Relaxed structures from a DFT study of Sc on Rh's site at the 1/2⟨110⟩ 60° dislocation in Rh (Fm-3m)

They can include metastable forms and reference structures, such as a clean host or a free molecule. Learned potentials proposed many of the starting structures, and made any amorphous part.

The defect in the dipole's cell (Rh629Sc), relaxed in PBEsol with the first 429 atoms held:
630
Lattice="40.6923 0 -0.6684 1.2043 26.2167 0.6924 0 0 8.0214" pbc="T T T"
Rh 19.523 1.009 -0.283
Rh 21.156 3.115 -0.21
Rh 19.806 7.525 -0.113
Rh 23.121 18.385 0.141
Rh 27.5 18.365 0.097
Rh 2.021 7.829 0.24
Rh 25.531 20.588 0.215
Rh 30.449 20.615 0.274
Rh 27.092 22.721 0.34
Rh 22.22 22.829 0.285
Rh 23.88 24.935 0.37
Rh 31.973 22.773 0.484
Rh 35.343 20.712 0.672
Rh 36.815 22.917 0.705
Rh 2.701 1.299 0.774
Rh 40.088 20.876 0.786
Rh 41.566 23.092 0.764
Rh 7.524 1.367 0.937
Rh 4.237 3.482 0.891
Rh 40.325 14.306 0.942
Rh 38.699 18.637 0.91
Rh 17.13 1.117 1.041
Rh 12.33 1.321 1.006
Rh 9.119 3.534 1.036
Rh 37.264 16.377 1.008
Rh 21.91 0.917 1.071
Rh 18.78 3.206 1.115
Rh 13.991 3.427 1.091
Rh 5.761 5.64 1.101
Rh 34.191 18.426 1.138
Rh 20.435 5.313 1.179
Rh 15.682 5.508 1.171
Rh 10.679 5.668 1.161
Rh 17.535 7.624 1.223
Rh 13.092 7.872 1.235
Rh 8.712 7.89 1.279
Rh 19.139 9.757 1.275
Rh 14.644 9.988 1.295
Rh 10.167 10.113 1.344
Rh 20.701 11.896 1.32
Rh 16.198 12.118 1.341
Rh 4.257 7.856 1.431
Rh 5.706 10.07 1.444
Rh 7.198 12.293 1.428
Rh 11.697 12.292 1.371
Rh 22.263 14.033 1.359
Rh 17.765 14.255 1.383
Rh 13.247 14.443 1.402
Rh 8.709 14.504 1.432
Rh 23.808 16.174 1.398
Rh 19.325 16.389 1.43
Rh 14.805 16.59 1.442
Rh 29.72 18.397 1.384
Rh 2.382 25.305 1.436
Rh 2.685 12.212 1.54
Rh 4.172 14.444 1.496
Rh 1.112 16.556 1.548
Rh 5.676 16.668 1.478
Rh 10.244 16.691 1.451
Rh 25.307 18.332 1.461
Rh 20.916 18.511 1.486
Rh 16.405 18.732 1.489
Rh 2.59 18.792 1.498
Rh 7.199 18.879 1.478
Rh 11.812 18.861 1.483
Rh 22.987 20.644 1.546
Rh 18.137 20.854 1.539
Rh 4.077 21.012 1.474
Rh 13.427 21.012 1.526
Rh 8.749 21.069 1.501
Rh 5.6 23.218 1.488
Rh 7.151 25.407 1.544
Rh 1.209 9.975 1.613
Rh 28.017 20.592 1.568
Rh 24.642 22.739 1.644
Rh 19.818 22.943 1.608
Rh 15.054 23.141 1.586
Rh 10.326 23.24 1.551
Rh 11.919 25.398 1.622
Rh 32.883 20.661 1.745
Rh 29.538 22.744 1.726
Rh 26.279 24.889 1.735
Rh 21.478 25.03 1.687
Rh 16.687 25.248 1.658
Rh 34.413 22.821 1.972
Rh 0.304 1.219 2.051
Rh 1.797 3.434 2.077
Rh 37.731 20.793 2.1
Rh 39.194 23.009 2.075
Rh 40.692 25.222 2.07
Rh 5.11 1.342 2.204
Rh 40.986 18.722 2.196
Rh 9.931 1.367 2.315
Rh 6.673 3.512 2.323
Rh 3.327 5.594 2.303
Rh 41.111 12.137 2.288
Rh 39.531 16.474 2.272
Rh 36.434 18.532 2.334
Rh 19.523 1.009 2.391
Rh 14.732 1.227 2.363
Rh 16.392 3.313 2.441
Rh 11.568 3.517 2.406
Rh 21.156 3.115 2.464
Rh 18.073 5.403 2.511
Rh 13.223 5.612 2.504
Rh 8.193 5.663 2.482
Rh 19.806 7.525 2.561
Rh 15.296 7.746 2.563
Rh 10.905 7.923 2.589
Rh 16.886 9.868 2.619
Rh 31.955 18.4 2.62
Rh 6.492 7.859 2.666
Rh 7.936 10.096 2.723
Rh 12.404 10.082 2.652
Rh 18.446 12.002 2.666
Rh 13.949 12.223 2.691
Rh 9.446 12.31 2.731
Rh 20.013 14.139 2.709
Rh 15.511 14.36 2.73
Rh 4.946 12.263 2.812
Rh 6.442 14.485 2.795
Rh 10.978 14.492 2.751
Rh 21.568 16.268 2.755
Rh 17.072 16.499 2.775
Rh 3.393 16.621 2.843
Rh 7.96 16.694 2.798
Rh 12.528 16.655 2.783
Rh 23.121 18.385 2.815
Rh 27.5 18.365 2.771
Rh 18.676 18.633 2.826
Rh 4.893 18.845 2.82
Rh 14.114 18.809 2.823
Rh 9.506 18.885 2.816
Rh 1.739 20.95 2.801
Rh 6.413 21.054 2.822
Rh 3.238 23.165 2.794
Rh 4.764 25.371 2.82
Rh 2.021 7.829 2.913
Rh 3.464 10.04 2.855
Rh 1.901 14.385 2.884
Rh 25.531 20.588 2.889
Rh 30.449 20.615 2.948
Rh 20.527 20.749 2.879
Rh 15.775 20.943 2.871
Rh 11.086 21.055 2.852
Rh 17.43 23.051 2.935
Rh 7.963 23.243 2.859
Rh 12.687 23.206 2.908
Rh 9.538 25.418 2.928
Rh 27.092 22.721 3.014
Rh 22.22 22.829 2.959
Rh 23.88 24.935 3.044
Rh 19.08 25.14 3.009
Rh 14.3 25.339 2.979
Rh 31.973 22.773 3.157
Rh 35.343 20.712 3.346
Rh 2.701 1.299 3.447
Rh 36.815 22.917 3.379
Rh 41.566 23.092 3.438
Rh 40.088 20.876 3.459
Rh 7.524 1.367 3.611
Rh 4.237 3.482 3.565
Rh 40.325 14.306 3.616
Rh 38.699 18.637 3.584
Rh 21.91 0.917 3.744
Rh 17.13 1.117 3.714
Rh 12.33 1.321 3.679
Rh 9.119 3.534 3.71
Rh 37.264 16.377 3.682
Rh 18.78 3.206 3.788
Rh 13.991 3.427 3.765
Rh 15.682 5.508 3.845
Rh 5.761 5.64 3.775
Rh 10.679 5.668 3.835
Rh 34.191 18.426 3.811
Rh 20.435 5.313 3.852
Rh 17.535 7.624 3.897
Rh 13.092 7.872 3.909
Rh 19.139 9.757 3.949
Rh 8.712 7.89 3.953
Rh 14.644 9.988 3.969
Rh 10.167 10.113 4.018
Rh 20.7 11.896 3.994
Rh 16.198 12.118 4.015
Rh 11.697 12.292 4.044
Rh 22.263 14.033 4.033
Rh 4.257 7.856 4.105
Rh 5.706 10.07 4.117
Rh 7.198 12.293 4.102
Rh 17.765 14.255 4.057
Rh 13.247 14.443 4.076
Rh 8.709 14.504 4.106
Rh 23.808 16.174 4.072
Rh 19.325 16.389 4.104
Rh 14.805 16.59 4.116
Rh 10.244 16.691 4.125
Rh 25.307 18.332 4.135
Rh 29.72 18.397 4.058
Rh 4.077 21.012 4.148
Rh 2.382 25.305 4.11
Rh 2.685 12.212 4.213
Rh 4.172 14.444 4.17
Rh 1.112 16.556 4.222
Rh 5.676 16.668 4.152
Rh 20.916 18.511 4.16
Rh 16.405 18.732 4.162
Rh 2.59 18.792 4.172
Rh 7.199 18.879 4.152
Rh 11.812 18.861 4.156
Rh 22.987 20.644 4.22
Rh 28.017 20.592 4.242
Rh 18.137 20.854 4.213
Rh 13.427 21.012 4.2
Rh 8.749 21.069 4.175
Rh 5.6 23.218 4.161
Rh 10.326 23.24 4.225
Rh 7.151 25.407 4.217
Rh 1.209 9.975 4.286
Rh 24.642 22.739 4.318
Rh 19.818 22.943 4.282
Rh 15.054 23.141 4.26
Rh 16.687 25.248 4.332
Rh 11.919 25.398 4.295
Rh 32.883 20.661 4.419
Rh 29.538 22.744 4.4
Rh 26.279 24.889 4.408
Rh 21.478 25.03 4.36
Rh 34.413 22.821 4.646
Rh 0.304 1.219 4.725
Rh 39.194 23.009 4.749
Rh 40.692 25.222 4.744
Rh 1.797 3.434 4.751
Rh 37.731 20.793 4.774
Rh 5.11 1.342 4.877
Rh 39.531 16.474 4.946
Rh 40.986 18.722 4.87
Rh 14.732 1.227 5.036
Rh 9.931 1.367 4.989
Rh 6.672 3.512 4.996
Rh 3.327 5.594 4.977
Rh 41.111 12.137 4.962
Rh 36.434 18.532 5.008
Rh 19.523 1.009 5.065
Rh 21.156 3.115 5.138
Rh 16.392 3.313 5.115
Rh 11.568 3.517 5.079
Rh 18.073 5.403 5.184
Rh 13.223 5.612 5.177
Rh 8.193 5.663 5.156
Rh 19.806 7.525 5.234
Rh 15.296 7.746 5.237
Rh 6.492 7.859 5.34
Rh 10.905 7.923 5.263
Rh 16.886 9.868 5.293
Rh 12.404 10.082 5.325
Rh 18.446 12.002 5.34
Rh 31.955 18.4 5.294
Rh 7.936 10.096 5.397
Rh 13.949 12.223 5.365
Rh 9.446 12.31 5.404
Rh 20.013 14.139 5.382
Rh 15.511 14.36 5.403
Rh 10.978 14.492 5.425
Rh 21.568 16.268 5.429
Rh 17.072 16.499 5.448
Rh 27.5 18.365 5.445
Rh 3.464 10.04 5.529
Rh 4.946 12.263 5.486
Rh 6.442 14.485 5.469
Rh 3.393 16.621 5.517
Rh 7.96 16.694 5.472
Rh 12.528 16.655 5.456
Rh 23.121 18.385 5.488
Rh 18.676 18.633 5.5
Rh 4.893 18.845 5.494
Rh 14.114 18.809 5.497
Rh 9.506 18.885 5.49
Rh 1.739 20.95 5.475
Rh 15.775 20.943 5.544
Rh 6.413 21.054 5.496
Rh 11.086 21.055 5.526
Rh 3.238 23.165 5.468
Rh 7.963 23.243 5.533
Rh 4.764 25.371 5.494
Rh 2.021 7.829 5.587
Rh 1.901 14.385 5.557
Rh 25.531 20.588 5.563
Rh 30.449 20.615 5.622
Rh 20.527 20.749 5.552
Rh 22.22 22.829 5.633
Rh 17.43 23.051 5.608
Rh 12.687 23.206 5.582
Rh 9.538 25.418 5.602
Rh 27.091 22.721 5.688
Rh 23.88 24.935 5.718
Rh 19.08 25.14 5.682
Rh 14.3 25.339 5.653
Rh 31.973 22.773 5.831
Rh 35.343 20.712 6.02
Rh 2.701 1.299 6.121
Rh 40.088 20.876 6.133
Rh 36.815 22.917 6.052
Rh 41.566 23.092 6.112
Rh 4.237 3.482 6.239
Rh 7.524 1.367 6.284
Rh 40.325 14.306 6.29
Rh 38.699 18.637 6.258
Rh 21.91 0.917 6.418
Rh 17.13 1.117 6.388
Rh 12.33 1.321 6.353
Rh 13.991 3.427 6.438
Rh 9.119 3.534 6.383
Rh 5.761 5.64 6.449
Rh 37.264 16.377 6.356
Rh 18.78 3.206 6.462
Rh 20.435 5.313 6.526
Rh 15.682 5.508 6.518
Rh 10.679 5.668 6.509
Rh 34.191 18.426 6.485
Rh 17.535 7.624 6.571
Rh 8.712 7.89 6.627
Rh 13.092 7.872 6.583
Rh 19.139 9.757 6.622
Rh 14.644 9.988 6.643
Rh 10.167 10.113 6.691
Rh 20.701 11.896 6.667
Rh 16.198 12.118 6.689
Rh 11.697 12.292 6.718
Rh 22.263 14.033 6.706
Rh 17.765 14.255 6.731
Rh 23.808 16.174 6.746
Rh 29.72 18.397 6.731
Rh 4.257 7.856 6.778
Rh 5.706 10.071 6.791
Rh 7.198 12.293 6.775
Rh 4.172 14.444 6.843
Rh 13.247 14.443 6.75
Rh 8.709 14.504 6.78
Rh 19.325 16.389 6.778
Rh 14.805 16.59 6.79
Rh 5.676 16.668 6.826
Rh 10.244 16.691 6.799
Rh 25.307 18.332 6.808
Rh 20.916 18.511 6.834
Rh 16.405 18.732 6.836
Rh 2.59 18.792 6.846
Rh 7.199 18.879 6.826
Rh 11.812 18.861 6.83
Rh 4.077 21.012 6.821
Rh 8.749 21.069 6.848
Rh 5.6 23.218 6.835
Rh 2.382 25.305 6.784
Rh 2.685 12.212 6.887
Rh 1.112 16.556 6.895
Rh 22.987 20.644 6.893
Rh 28.017 20.592 6.915
Rh 18.137 20.854 6.886
Rh 13.427 21.012 6.874
Rh 15.054 23.141 6.934
Rh 10.326 23.24 6.898
Rh 7.151 25.407 6.891
Rh 1.209 9.975 6.96
Rh 24.642 22.739 6.991
Rh 19.818 22.943 6.956
Rh 21.478 25.03 7.035
Rh 16.687 25.248 7.006
Rh 11.919 25.398 6.969
Rh 32.883 20.661 7.092
Rh 29.538 22.743 7.074
Rh 26.279 24.889 7.082
Rh 34.413 22.821 7.319
Rh 0.304 1.219 7.398
Rh 1.797 3.434 7.424
Rh 37.731 20.793 7.447
Rh 39.194 23.009 7.422
Rh 40.692 25.222 7.417
Rh 40.986 18.722 7.544
Rh 5.11 1.342 7.551
Rh 41.111 12.137 7.635
Rh 39.531 16.474 7.62
Rh 14.732 1.227 7.71
Rh 9.931 1.367 7.662
Rh 6.672 3.512 7.67
Rh 3.327 5.594 7.651
Rh 36.434 18.532 7.681
Rh 16.392 3.313 7.788
Rh 11.568 3.517 7.753
Rh 8.193 5.663 7.829
Rh 18.073 5.403 7.858
Rh 13.223 5.612 7.851
Rh 15.296 7.746 7.911
Rh 10.905 7.924 7.936
Rh 6.492 7.859 8.014
Rh 16.886 9.868 7.967
Rh 12.404 10.082 7.999
Rh 18.446 12.002 8.014
Rh 13.949 12.223 8.038
Rh 31.955 18.4 7.967
Rh 7.936 10.096 8.07
Rh 9.446 12.31 8.078
Rh 20.013 14.139 8.057
Rh 15.511 14.36 8.078
Rh 6.442 14.485 8.143
Rh 10.978 14.492 8.1
Rh 21.568 16.268 8.102
Rh 17.072 16.499 8.123
Rh 7.96 16.694 8.146
Rh 12.528 16.655 8.131
Rh 1.739 20.95 8.149
Rh 3.238 23.165 8.142
Rh 3.464 10.04 8.202
Rh 4.946 12.263 8.16
Rh 1.901 14.385 8.232
Rh 3.393 16.621 8.191
Rh 18.676 18.633 8.174
Rh 4.893 18.845 8.168
Rh 14.114 18.809 8.171
Rh 9.506 18.885 8.164
Rh 20.527 20.749 8.227
Rh 15.775 20.943 8.219
Rh 6.413 21.054 8.171
Rh 11.086 21.055 8.2
Rh 7.963 23.243 8.207
Rh 4.764 25.371 8.168
Rh 17.43 23.051 8.283
Rh 12.687 23.206 8.256
Rh 14.3 25.339 8.327
Rh 9.538 25.418 8.276
Rh 19.08 25.14 8.357
Rh 39.641 9.879 -0.3
Rh 29.058 0.843 -0.17
Rh 24.288 0.856 -0.247
Rh 25.879 3.014 -0.178
Rh 22.781 5.243 -0.15
Rh 38.212 7.617 -0.2
Rh 35.103 9.7 -0.172
Rh 36.583 11.95 -0.236
Rh 33.526 14.048 -0.165
Rh 33.832 0.942 -0.058
Rh 30.61 3.032 -0.112
Rh 35.338 3.162 -0.056
Rh 27.457 5.185 -0.126
Rh 32.143 5.217 -0.107
Rh 36.816 5.379 -0.078
Rh 24.39 7.395 -0.105
Rh 28.985 7.375 -0.11
Rh 33.646 7.465 -0.131
Rh 25.966 9.564 -0.075
Rh 30.528 9.613 -0.11
Rh 21.405 9.667 -0.066
Rh 27.502 11.751 -0.055
Rh 32.039 11.815 -0.12
Rh 38.602 1.123 0.007
Rh 40.09 3.337 0.003
Rh 22.963 11.814 -0.026
Rh 24.513 13.965 0.006
Rh 29.012 13.97 -0.049
Rh 26.045 16.143 0.033
Rh 28.684 24.887 0.438
Rh 33.509 24.953 0.602
Rh 0.868 5.543 0.703
Rh 38.303 25.13 0.701
Rh 40.472 7.723 1.049
Rh 38.847 12.044 1.031
Rh 26.672 0.837 1.121
Rh 23.521 3.049 1.141
Rh 37.375 9.781 1.109
Rh 35.793 14.117 1.095
Rh 31.447 0.882 1.229
Rh 28.225 2.989 1.188
Rh 25.123 5.201 1.197
Rh 29.777 5.174 1.228
Rh 34.462 5.31 1.247
Rh 22.094 7.447 1.226
Rh 26.697 7.37 1.234
Sc 31.314 7.404 1.232
Rh 35.925 7.534 1.186
Rh 32.831 9.658 1.206
Rh 34.323 11.894 1.164
Rh 31.266 13.992 1.238
Rh 32.747 16.217 1.196
Rh 36.213 1.032 1.311
Rh 32.974 3.082 1.256
Rh 37.71 3.246 1.306
Rh 39.174 5.461 1.281
Rh 23.682 9.602 1.267
Rh 28.259 9.554 1.251
Rh 25.232 11.764 1.299
Rh 29.767 11.777 1.256
Rh 26.764 13.946 1.32
Rh 28.275 16.162 1.327
Rh 31.099 24.911 1.845
Rh 35.907 25.033 1.999
Rh 24.288 0.857 2.427
Rh 39.641 9.879 2.374
Rh 36.584 11.95 2.441
Rh 38.06 14.213 2.351
Rh 35.003 16.281 2.438
Rh 29.059 0.844 2.506
Rh 25.878 3.014 2.5
Rh 22.782 5.243 2.523
Rh 27.456 5.185 2.549
Rh 38.212 7.618 2.47
Rh 35.103 9.701 2.501
Rh 33.526 14.048 2.513
Rh 33.831 0.942 2.612
Rh 30.61 3.031 2.562
Rh 35.337 3.162 2.616
Rh 32.144 5.217 2.587
Rh 36.816 5.379 2.594
Rh 24.39 7.395 2.565
Rh 28.983 7.375 2.583
Rh 33.645 7.464 2.559
Rh 25.966 9.564 2.598
Rh 30.527 9.612 2.581
Rh 21.405 9.667 2.607
Rh 22.963 11.814 2.647
Rh 27.502 11.751 2.617
Rh 32.039 11.815 2.555
Rh 29.012 13.97 2.622
Rh 30.506 16.187 2.607
Rh 38.602 1.123 2.68
Rh 40.09 3.337 2.677
Rh 24.513 13.965 2.68
Rh 26.045 16.143 2.706
Rh 28.684 24.887 3.112
Rh 33.508 24.953 3.276
Rh 0.868 5.543 3.376
Rh 38.302 25.13 3.375
Rh 40.471 7.723 3.724
Rh 38.847 12.045 3.705
Rh 26.672 0.837 3.795
Rh 23.52 3.049 3.815
Rh 37.378 9.784 3.782
Rh 34.31 11.87 3.838
Rh 35.794 14.118 3.769
Rh 31.445 0.879 3.902
Rh 28.247 3.013 3.862
Rh 32.986 3.066 3.941
Rh 25.118 5.198 3.87
Rh 29.805 5.211 3.894
Rh 34.473 5.303 3.925
Rh 22.095 7.448 3.902
Rh 26.678 7.372 3.919
Rh 31.317 7.41 3.9
Rh 35.943 7.532 3.868
Rh 23.68 9.602 3.94
Rh 28.249 9.562 3.93
Rh 32.812 9.624 3.872
Rh 29.761 11.796 3.94
Rh 31.267 13.998 3.912
Rh 32.748 16.217 3.87
Rh 36.215 1.03 3.984
Rh 37.712 3.245 3.978
Rh 39.177 5.46 3.954
Rh 25.231 11.765 3.971
Rh 26.763 13.948 3.993
Rh 28.275 16.16 4.002
Rh 31.099 24.911 4.519
Rh 35.906 25.034 4.674
Rh 39.643 9.879 5.047
Rh 38.059 14.212 5.025
Rh 24.29 0.858 5.101
Rh 38.206 7.617 5.147
Rh 36.579 11.949 5.113
Rh 35.003 16.28 5.112
Rh 29.059 0.848 5.179
Rh 25.884 3.015 5.172
Rh 30.612 3.038 5.236
Rh 22.779 5.243 5.197
Rh 27.462 5.189 5.222
Rh 24.397 7.395 5.241
Rh 29.009 7.379 5.247
Rh 33.623 7.461 5.226
Rh 30.531 9.589 5.246
Rh 35.098 9.697 5.175
Rh 32.038 11.809 5.228
Rh 33.527 14.043 5.184
Rh 33.829 0.949 5.288
Rh 35.346 3.16 5.291
Rh 32.137 5.242 5.25
Rh 36.823 5.373 5.269
Rh 25.961 9.571 5.273
Rh 21.405 9.668 5.281
Rh 22.963 11.814 5.321
Rh 27.495 11.753 5.292
Rh 29.013 13.964 5.296
Rh 30.506 16.189 5.281
Rh 38.602 1.123 5.354
Rh 40.09 3.337 5.351
Rh 24.513 13.965 5.354
Rh 26.044 16.142 5.38
Rh 28.685 24.888 5.786
Rh 33.51 24.952 5.95
Rh 0.868 5.543 6.05
Rh 38.303 25.13 6.049
Rh 40.471 7.723 6.394
Rh 38.847 12.044 6.378
Rh 35.793 14.118 6.441
Rh 26.671 0.837 6.467
Rh 23.521 3.048 6.489
Rh 28.248 3.013 6.538
Rh 25.118 5.198 6.545
Rh 35.942 7.533 6.522
Rh 37.377 9.784 6.456
Rh 34.31 11.87 6.515
Rh 32.748 16.217 6.543
Rh 31.444 0.878 6.577
Rh 32.984 3.066 6.595
Rh 29.805 5.211 6.584
Rh 34.473 5.304 6.591
Rh 39.177 5.46 6.63
Rh 22.095 7.447 6.573
Rh 26.678 7.371 6.573
Rh 31.318 7.411 6.583
Rh 23.68 9.602 6.616
Rh 28.249 9.562 6.595
Rh 32.812 9.624 6.562
Rh 25.231 11.765 6.648
Rh 29.762 11.797 6.595
Rh 31.267 13.999 6.585
Rh 36.215 1.03 6.66
Rh 37.711 3.245 6.655
Rh 26.763 13.947 6.668
Rh 28.275 16.16 6.674
Rh 31.098 24.91 7.193
Rh 35.906 25.033 7.345
Rh 38.06 14.213 7.699
Rh 35.003 16.281 7.785
Rh 30.506 16.187 7.955

The defect in the perfect supercell (Rh242Sc), relaxed in PBEsol with the first 39 atoms held:
243
Lattice="20.8401 0 1.3369 11.5778 19.6482 1.3369 0 0 8.0214" pbc="T T T"
Rh 6.947 6.549 1.337
Rh 8.49 8.733 1.337
Rh 7.719 4.366 2.674
Rh 9.262 6.549 2.674
Rh 6.175 8.733 2.674
Rh 10.806 8.733 2.674
Rh 24.699 8.733 2.674
Rh 16.981 10.916 2.674
Rh 21.612 10.916 2.674
Rh 18.525 13.099 2.674
Rh 20.068 15.282 2.674
Rh 6.947 6.549 4.011
Rh 8.49 8.733 4.011
Rh 19.296 10.916 4.011
Rh 20.84 13.099 4.011
Rh 7.719 4.366 5.348
Rh 9.262 6.549 5.348
Rh 6.175 8.733 5.348
Rh 10.806 8.733 5.348
Rh 24.699 8.733 5.348
Rh 16.981 10.916 5.348
Rh 21.612 10.916 5.348
Rh 18.525 13.099 5.348
Rh 20.068 15.282 5.348
Rh 6.947 6.549 6.685
Rh 8.49 8.733 6.685
Rh 19.296 10.916 6.685
Rh 20.84 13.099 6.685
Rh 7.719 4.366 8.021
Rh 9.262 6.549 8.021
Rh 6.175 8.733 8.021
Rh 10.806 8.733 8.021
Rh 24.699 8.733 8.021
Rh 16.981 10.916 8.021
Rh 21.612 10.916 8.021
Rh 18.525 13.099 8.021
Rh 20.068 15.282 8.021
Rh 19.296 10.916 9.358
Rh 20.84 13.099 9.358
Rh 0.028 0.001 0.009
Rh 2.341 0 1.346
Rh 6.946 0 1.338
Rh 11.571 -0.001 1.336
Rh 16.18 0 1.346
Rh 3.865 2.187 1.336
Rh 8.491 2.183 1.336
Rh 13.121 2.183 1.336
Rh 17.743 2.209 1.347
Rh 5.405 4.368 1.337
Rh 10.034 4.367 1.337
Rh 14.665 4.367 1.337
Rh 11.577 6.55 1.337
Rh 16.207 6.557 1.335
Rh 13.122 8.731 1.336
Rh 10.034 10.914 1.337
Rh 14.665 10.918 1.336
Rh 11.58 13.092 1.335
Rh 13.122 15.282 1.337
Rh 0.002 -0.002 2.674
Rh 4.632 0 2.675
Rh 9.261 -0.001 2.675
Rh 13.867 0.001 2.684
Rh 18.525 0.001 2.668
Rh 1.543 2.181 2.673
Rh 6.179 2.184 2.674
Rh 10.803 2.185 2.673
Rh 15.435 2.183 2.678
Rh 20.062 2.174 2.665
Rh 3.088 4.367 2.674
Rh 12.348 4.368 2.672
Rh 16.971 4.392 2.684
Rh 21.612 4.366 2.673
Rh 4.632 6.55 2.674
Rh 13.891 6.552 2.673
Rh 18.526 6.556 2.673
Rh 23.157 6.551 2.674
Rh 15.437 8.734 2.675
Rh 20.069 8.735 2.674
Rh 7.718 10.914 2.675
Rh 12.35 10.915 2.676
Rh 26.242 10.914 2.674
Rh 9.26 13.093 2.673
Rh 13.896 13.097 2.673
Rh 23.154 13.097 2.674
Rh 27.787 13.094 2.676
Rh 10.815 15.258 2.684
Rh 15.439 15.281 2.673
Rh 24.694 15.28 2.675
Rh 29.33 15.278 2.675
Rh 30.882 17.439 2.684
Rh 12.351 17.464 2.678
Rh 16.983 17.464 2.673
Rh 21.61 17.464 2.674
Rh 26.238 17.464 2.675
Rh 2.342 -0.001 4.001
Rh 6.948 0.001 4.01
Rh 11.577 0 4.01
Rh 16.207 0.002 4.011
Rh 3.865 2.187 4.01
Rh 8.492 2.184 4.011
Rh 13.116 2.19 4.01
Rh 17.75 2.185 4.011
Rh 5.405 4.368 4.01
Rh 10.034 4.368 4.011
Rh 14.657 4.37 4.011
Rh 19.295 4.365 4.01
Rh 20.84 6.55 4.01
Rh 11.577 6.551 4.011
Rh 16.208 6.551 4.011
Rh 13.121 8.733 4.011
Rh 17.752 8.736 4.011
Rh 22.384 8.734 4.01
Rh 10.035 10.912 4.011
Rh 14.666 10.915 4.011
Rh 23.928 10.916 4.011
Rh 11.579 13.098 4.011
Rh 16.21 13.098 4.011
Rh 25.47 13.098 4.012
Rh 13.13 15.279 4.011
Rh 17.753 15.281 4.011
Rh 22.382 15.281 4.011
Rh 27.015 15.283 4.01
Rh 14.671 17.459 4.011
Rh 19.296 17.465 4.011
Rh 23.922 17.461 4.011
Rh 28.565 17.475 4.004
Rh 0.029 0 5.339
Rh 4.639 0.001 5.349
Rh 9.263 0 5.347
Rh 13.868 0.001 5.338
Rh 1.549 2.185 5.347
Rh 6.177 2.184 5.347
Rh 10.804 2.185 5.348
Rh 15.436 2.185 5.344
Rh 3.093 4.369 5.346
Rh 12.348 4.367 5.349
Rh 16.972 4.391 5.338
Rh 21.612 4.366 5.348
Rh 4.633 6.551 5.347
Rh 13.891 6.552 5.349
Rh 18.527 6.556 5.348
Rh 23.157 6.551 5.346
Rh 15.437 8.734 5.346
Rh 20.069 8.735 5.347
Rh 7.718 10.914 5.348
Rh 12.35 10.915 5.347
Rh 26.243 10.915 5.348
Rh 9.261 13.093 5.349
Rh 13.896 13.097 5.348
Rh 23.155 13.099 5.348
Rh 27.787 13.099 5.348
Rh 10.816 15.258 5.338
Rh 15.439 15.281 5.349
Rh 24.699 15.282 5.348
Rh 29.332 15.284 5.348
Rh 12.352 17.465 5.343
Rh 16.984 17.464 5.349
Rh 21.608 17.464 5.348
Rh 26.244 17.468 5.348
Rh 30.878 17.464 5.347
Rh 18.524 -0.001 5.353
Rh 20.062 2.174 5.355
Rh 2.324 0.001 6.684
Rh 6.947 0 6.685
Rh 11.571 0 6.686
Rh 16.181 0 6.675
Rh 3.86 2.184 6.684
Rh 8.491 2.182 6.684
Rh 13.122 2.183 6.685
Rh 17.745 2.209 6.674
Rh 5.405 4.368 6.684
Rh 10.033 4.367 6.685
Rh 14.665 4.367 6.685
Rh 19.297 4.371 6.684
Rh 11.577 6.55 6.685
Rh 16.207 6.557 6.686
Rh 20.84 6.555 6.682
Rh 13.122 8.731 6.686
Rh 17.753 8.735 6.685
Rh 22.385 8.735 6.685
Rh 10.034 10.914 6.685
Rh 14.665 10.918 6.686
Rh 23.928 10.916 6.685
Rh 11.58 13.092 6.687
Rh 16.21 13.099 6.685
Rh 25.471 13.098 6.684
Rh 13.122 15.282 6.685
Rh 17.753 15.282 6.685
Rh 22.382 15.28 6.684
Rh 27.015 15.283 6.686
Rh 14.666 17.465 6.685
Rh 19.296 17.466 6.685
Rh 23.922 17.462 6.685
Rh 28.565 17.475 6.694
Rh 4.638 0 8.02
Rh 9.262 0 8.021
Rh 13.885 -0.001 8.022
Sc 18.524 0 8.021
Rh 1.549 2.186 8.021
Rh 6.177 2.184 8.021
Rh 10.806 2.184 8.021
Rh 15.446 2.178 8.021
Rh 20.086 2.207 8.021
Rh 3.092 4.369 8.023
Rh 12.349 4.367 8.021
Rh 16.98 4.374 8.021
Rh 21.629 4.39 8.021
Rh 13.893 6.55 8.021
Rh 23.156 6.55 8.021
Rh 4.633 6.552 8.021
Rh 18.525 6.551 8.021
Rh 15.437 8.735 8.021
Rh 20.069 8.735 8.021
Rh 7.718 10.914 8.022
Rh 12.35 10.913 8.022
Rh 26.244 10.916 8.021
Rh 9.262 13.098 8.022
Rh 13.894 13.099 8.022
Rh 23.154 13.097 8.021
Rh 27.787 13.094 8.02
Rh 10.807 15.275 8.022
Rh 15.438 15.282 8.022
Rh 24.694 15.28 8.02
Rh 29.33 15.278 8.021
Rh 30.884 17.44 8.011
Rh 12.341 17.471 8.022
Rh 16.981 17.464 8.022
Rh 21.61 17.464 8.022
Rh 26.238 17.463 8.022
Rh 19.297 4.371 9.358
Rh 20.84 6.555 9.36
Rh 17.753 8.735 9.358
Rh 22.383 8.733 9.358
Rh 23.928 10.917 9.358
Rh 16.21 13.099 9.358
Rh 25.471 13.099 9.359
Rh 17.755 15.282 9.358
Rh 22.382 15.281 9.358
Rh 26.999 15.259 9.359
Rh 28.541 17.442 9.359
Rh 14.665 17.465 9.358
Rh 19.296 17.466 9.359
Rh 23.926 17.464 9.359
